Relaxed structures: Na2TeF6

The Na and Te atoms of Na2TeF6 were arranged in different patterns on the sites that they share. All patterns used one cell of 18 atoms with 6 of these sites, and the atoms and the lattice relaxed.

Na2TeF6 (P312), relaxed in r2SCAN (VASP):
{"group": "P312", "cell": {"a": 5.73, "c": 4.677}, "sites": [["F", "6l", 0.0001, 0.3082, 0.2361], ["Na", "1d", "1/3", "2/3", 0.5], ["Na", "1e", "2/3", "1/3", 0], ["Te", "1a", 0, 0, 0]]}

Na2TeF6 (P312), relaxed in MS2 (GPAW):
{"group": "P312", "cell": {"a": 5.746, "c": 4.673}, "sites": [["F", "6l", 0.0278, 0.3612, 0.7639], ["Na", "1b", 0, 0, 0.5], ["Na", "1e", "2/3", "1/3", 0], ["Te", "1c", "1/3", "2/3", 0]]}

Na2TeF6 (P-31m), P-31m order with 67% unlike pairs, relaxed in r2SCAN (VASP):
{"group": "P-31m", "cell": {"a": 5.519, "c": 4.838}, "sites": [["F", "6k", 0, 0.31, 0.2541], ["Na", "2c", "1/3", "2/3", 0], ["Te", "1b", 0, 0, 0.5]]}

Na2TeF6 (P-31m), P-31m order with 67% unlike pairs, relaxed in PBEsol (VASP):
{"group": "P-31m", "cell": {"a": 5.597, "c": 4.842}, "sites": [["F", "6k", 0, 0.3064, 0.2551], ["Na", "2c", "1/3", "2/3", 0], ["Te", "1b", 0, 0, 0.5]]}

Na2TeF6 (P-31m), P-31m order with 67% unlike pairs, relaxed in LDA (GPAW):
{"group": "P-31m", "cell": {"a": 5.456, "c": 4.723}, "sites": [["F", "6k", 0, 0.3108, 0.2535], ["Na", "2c", "1/3", "2/3", 0], ["Te", "1b", 0, 0, 0.5]]}

Na2TeF6 (P-31c), unstable to distortion according to a learned potential, relaxed in PBEsol (VASP):
{"group": "P-31c", "cell": {"a": 5.798, "c": 9.445}, "sites": [["F", "12i", 0.0297, 0.3626, 0.3677], ["Na", "2b", 0, 0, 0], ["Na", "2d", "1/3", "2/3", 0.75], ["Te", "2c", "1/3", "2/3", 0.25]]}

Na2TeF6 (P-31c), unstable to distortion according to a learned potential, relaxed in LDA (GPAW):
{"group": "P-31c", "cell": {"a": 5.688, "c": 8.875}, "sites": [["F", "12i", 0.0255, 0.3592, 0.3717], ["Na", "2b", 0, 0, 0], ["Na", "2d", "1/3", "2/3", 0.75], ["Te", "2c", "1/3", "2/3", 0.25]]}

Na2TeF6 (P-31m), P-31m order with 33% unlike pairs, unstable to distortion according to a learned potential, relaxed in r2SCAN (VASP):
{"group": "P-31m", "cell": {"a": 6.138, "c": 6.918}, "sites": [["F", "6k", 0, 0.3256, 0.5885], ["F", "6k", 0, 0.3689, 0.1951], ["Na", "2c", "1/3", "2/3", 0], ["Na", "2e", 0, 0, 0.2371], ["Te", "2d", "1/3", "2/3", 0.5]]}

Na2TeF6 (P-31m), P-31m order with 33% unlike pairs, unstable to distortion according to a learned potential, relaxed in PBEsol (VASP):
{"group": "P-31m", "cell": {"a": 6.157, "c": 6.956}, "sites": [["F", "6k", 0, 0.3253, 0.588], ["F", "6k", 0, 0.3698, 0.1978], ["Na", "2c", "1/3", "2/3", 0], ["Na", "2e", 0, 0, 0.2388], ["Te", "2d", "1/3", "2/3", 0.5]]}

Na2TeF6 (P-31m), P-31m order with 33% unlike pairs, unstable to distortion according to a learned potential, relaxed in LDA (GPAW):
{"group": "P-31m", "cell": {"a": 6.047, "c": 6.74}, "sites": [["F", "6k", 0, 0.3234, 0.5904], ["F", "6k", 0, 0.3698, 0.1964], ["Na", "2c", "1/3", "2/3", 0], ["Na", "2e", 0, 0, 0.2362], ["Te", "2d", "1/3", "2/3", 0.5]]}

Na2TeF6 (P-31m), P-31m order with 33% unlike pairs, unstable to distortion according to a learned potential, relaxed in MS2 (GPAW):
{"group": "P-31m", "cell": {"a": 6.122, "c": 6.903}, "sites": [["F", "6k", 0, 0.3258, 0.5884], ["F", "6k", 0, 0.369, 0.1959], ["Na", "2c", "1/3", "2/3", 0], ["Na", "2e", 0, 0, 0.2356], ["Te", "2d", "1/3", "2/3", 0.5]]}
